Relaxed surfaces of Th5Sb8La2CsNa (P3m1)

Miller indices refer to the conventional cell with roughly a = 4.6 Å, c = 32.5 Å. A slab's termination, or an adsorbate's site, needn't be the most stable one. Unless it was free, the lattice is the bulk crystal's, which may come from another functional.

A (0001) slab (1 Cs, 2 La, 1 Na, 8 Sb and 5 Th atoms), relaxed in r2SCAN+rVV10 with the first 11 atoms held:
17
Lattice="4.5701 0 0 -2.285 3.9578 0 0 0 45.7215" pbc="T T F"
Sb 0 2.639 13.065
Th 2.285 1.319 14.856
Sb 0 0 16.667
La 0 2.639 18.56
Sb 2.285 1.319 20.461
Th 0 0 22.264
Sb 0 2.639 24.061
La 2.285 1.319 25.965
Sb 0 0 27.855
Th 0 2.639 29.649
Sb 2.285 1.319 31.467
Na 0 2.639 8.08
Sb 2.285 1.319 9.476
Th 0 0 11.25
Th 0 0 33.324
Sb 0 2.639 35.046
Cs 2.285 1.319 37.539

A (01-16) slab (4 Cs, 8 La, 4 Na, 32 Sb and 20 Th atoms), relaxed in r2SCAN+rVV10 with the first 34 atoms held:
68
Lattice="4.5701 0 0 0 40.369 0 0 0 26.5195" pbc="T T F"
Cs 0 13.899 11.391
Na 0 18.124 11.581
Sb 2.285 2.194 11.748
Th 0 8.944 11.732
Th 0 4.42 11.76
Sb 2.285 6.667 11.757
Sb 2.285 11.111 11.787
Sb 2.285 33.48 11.83
Th 0 35.713 11.837
Sb 2.285 37.943 11.846
La 0 40.258 11.793
Sb 2.285 19.932 11.896
Th 0 22.163 11.905
Sb 2.285 24.394 11.914
Th 0 26.618 11.927
Sb 2.285 28.859 11.928
La 0 31.166 11.882
Cs 2.285 16.227 14.591
Na 2.285 20.452 14.781
Sb 0 4.522 14.949
Th 2.285 11.272 14.933
La 2.285 2.217 14.994
Th 2.285 6.749 14.961
Sb 0 8.995 14.958
Sb 0 13.44 14.988
Sb 0 35.808 15.031
Th 2.285 38.041 15.038
Sb 0 40.271 15.047
Sb 0 22.26 15.097
Th 2.285 24.491 15.105
Sb 0 26.722 15.114
Th 2.285 28.946 15.128
Sb 0 31.187 15.129
La 2.285 33.494 15.083
Na 2.285 16.278 7.382
Cs 2.285 11.287 7.977
Sb 0 4.224 8.419
Sb 0 40.228 8.418
Sb 0 8.539 8.52
Sb 0 17.834 8.451
Sb 0 31.212 8.512
Sb 0 35.605 8.541
Sb 0 22.181 8.559
Sb 0 26.583 8.618
Th 2.285 2.032 8.725
Th 2.285 6.444 8.746
La 2.285 37.929 8.717
Th 2.285 19.955 8.84
La 2.285 28.888 8.8
Th 2.285 33.404 8.803
Th 2.285 24.377 8.896
Th 0 8.961 17.982
Th 0 13.488 18.038
La 0 4.476 18.075
Na 0 22.897 18.061
Th 0 26.922 18.132
Th 0 40.335 18.074
Th 0 31.323 18.153
La 0 35.807 18.161
Sb 2.285 6.781 18.269
Sb 2.285 11.179 18.265
Sb 2.285 38.132 18.334
Sb 2.285 2.155 18.365
Sb 2.285 15.535 18.389
Sb 2.285 24.809 18.379
Sb 2.285 29.132 18.47
Sb 2.285 33.504 18.456
Cs 0 18.133 19.373

A (01-16) slab (4 Cs, 8 La, 4 Na, 32 Sb and 20 Th atoms), relaxed in r2SCAN+rVV10 with the first 17 atoms held:
68
Lattice="4.5701 0 0 0 40.369 0 0 0 29.3725" pbc="T T F"
Cs 0 18.556 14.591
Na 0 22.78 14.781
Sb 2.285 6.85 14.949
Th 0 13.601 14.933
Th 0 0 15.038
Sb 2.285 2.23 15.047
La 0 4.546 14.994
Th 0 9.077 14.961
Sb 2.285 11.323 14.958
Sb 2.285 15.768 14.988
Sb 2.285 38.136 15.031
Sb 2.285 24.589 15.097
Th 0 26.82 15.105
Sb 2.285 29.05 15.114
Th 0 31.274 15.128
Sb 2.285 33.516 15.129
La 0 35.822 15.083
Cs 0 13.608 7.921
Sb 2.285 2.178 8.449
Sb 2.285 19.984 8.432
Sb 2.285 6.54 8.455
Sb 2.285 10.857 8.524
Sb 2.285 24.421 8.628
Sb 2.285 28.857 8.636
Sb 2.285 33.516 8.557
Sb 2.285 37.911 8.568
La 0 40.242 8.739
Th 0 4.352 8.795
Th 0 8.76 8.82
Th 0 22.007 8.8
La 0 31.181 8.826
Th 0 35.711 8.863
Th 0 26.65 8.957
Cs 2.285 16.323 11.169
Na 2.285 20.426 11.35
Th 2.285 11.291 11.717
Sb 0 13.473 11.734
La 2.285 2.184 11.815
Sb 0 4.492 11.832
Th 2.285 6.733 11.778
Sb 0 8.998 11.845
Sb 0 22.228 11.917
Th 2.285 24.493 11.914
Th 2.285 28.929 11.923
La 2.285 33.47 11.925
Sb 0 35.795 11.899
Th 2.285 38.045 11.858
Sb 0 40.263 11.872
Sb 0 26.705 11.994
Sb 0 31.177 11.953
Th 2.285 11.292 17.984
Th 2.285 15.826 18.034
Th 2.285 2.293 18.076
La 2.285 6.806 18.078
Na 2.285 25.215 18.067
Th 2.285 29.25 18.119
Th 2.285 33.647 18.155
La 2.285 38.13 18.162
Sb 0 0.09 18.338
Sb 0 9.113 18.279
Sb 0 13.514 18.258
Sb 0 4.482 18.372
Sb 0 17.873 18.392
Sb 0 27.118 18.463
Sb 0 31.46 18.518
Sb 0 35.828 18.463
Cs 2.285 20.472 19.372
Na 0 29.194 21.038

A (01-13) slab (6 Cs, 12 La, 6 Na, 48 Sb and 30 Th atoms), relaxed in r2SCAN+rVV10 with the first 40 atoms held:
102
Lattice="9.1402 0 0 -2.285 34.7379 0 0 0 27.6161" pbc="T T F"
Cs 0 15.251 11.675
Cs 4.57 15.251 11.675
La 2.285 3.028 11.909
La 6.855 3.028 11.909
Th 2.285 25.973 11.987
Th 6.855 25.973 11.987
Sb 0 5.255 12.503
Sb 4.57 5.255 12.503
Sb 0 28.126 12.608
Sb 4.57 28.126 12.608
Na 0 19.258 13.026
Na 4.57 19.258 13.026
Th 2.285 7.392 13.13
Th 6.855 7.392 13.13
La 2.285 30.356 13.201
La 6.855 30.356 13.201
Sb 0 9.552 13.748
Sb 4.57 9.552 13.748
Sb 2.285 20.909 13.829
Sb 6.855 20.909 13.829
Sb 0 32.594 13.791
Sb 4.57 32.594 13.791
Th 0 0 14.414
Th 4.57 0 14.414
Th 2.285 11.747 14.354
Th 6.855 11.747 14.354
Th 0 23.05 14.454
Th 4.57 23.05 14.454
Sb 2.285 2.141 15.04
Sb 6.855 2.141 15.04
Sb 0 13.815 15.005
Sb 4.57 13.815 15.005
Sb 2.285 25.192 15.079
Sb 6.855 25.192 15.079
Cs 2.285 16.603 15.395
Cs 6.855 16.603 15.395
La 0 4.381 15.629
La 4.57 4.381 15.629
Th 0 27.326 15.707
Th 4.57 27.326 15.707
La 0.001 2.145 8.431
Na 2.294 18.643 8.416
Na 6.843 18.65 8.411
Sb 2.271 4.113 8.737
Sb 6.869 4.111 8.74
Th -0.003 25.023 8.7
Sb 2.275 26.898 8.873
Sb 6.854 26.889 8.872
Th 4.57 6.089 9.587
Th 0.001 6.16 9.627
La 4.576 29.042 9.616
La -0.013 29.118 9.643
Sb -0.001 19.86 9.78
Sb 2.304 8.3 9.905
Sb 6.837 8.297 9.904
Sb 4.569 19.691 9.947
Sb 6.842 31.387 9.933
Sb 2.296 31.347 9.97
Th 0.002 10.334 10.842
Th 4.568 10.339 10.84
Th 2.313 21.706 10.882
Th 6.826 21.706 10.885
Th 0.03 33.366 10.875
Th 4.539 33.367 10.872
Sb 4.569 0.795 11.242
Sb 2.282 12.439 11.213
Sb 6.859 12.436 11.216
Sb 0 0.808 11.265
Sb 4.569 23.862 11.29
Sb -0.002 23.799 11.45
Sb 2.285 6.609 16.326
Sb 6.855 6.61 16.299
Sb 6.853 29.529 16.276
Sb 2.288 29.446 16.388
Th 0.042 8.791 16.653
Th 4.527 8.791 16.653
Na 2.286 20.542 16.817
Na 6.882 20.535 16.813
La 0.044 31.731 16.782
La 4.527 31.74 16.78
Sb 6.855 10.822 17.577
Sb 2.285 10.853 17.572
Sb 6.877 33.84 17.626
Sb 2.267 33.875 17.601
Sb 0.01 22.194 17.736
Sb 4.588 22.188 17.687
Th 6.871 1.243 17.922
Th 2.274 1.317 17.958
Th -0.007 13.134 17.978
Th 4.578 13.134 17.978
Th 2.306 24.314 17.982
Th 6.868 24.336 17.961
Sb -0.015 3.308 18.807
Sb 4.588 3.289 18.807
Sb 2.285 15.028 18.844
Sb 6.856 15.042 18.842
Sb 0.111 26.358 18.891
Sb 4.509 26.37 18.891
Th 6.89 28.126 18.954
La 6.846 5.262 19.123
Cs 0.004 17.587 20.094
Cs 4.567 17.583 20.098
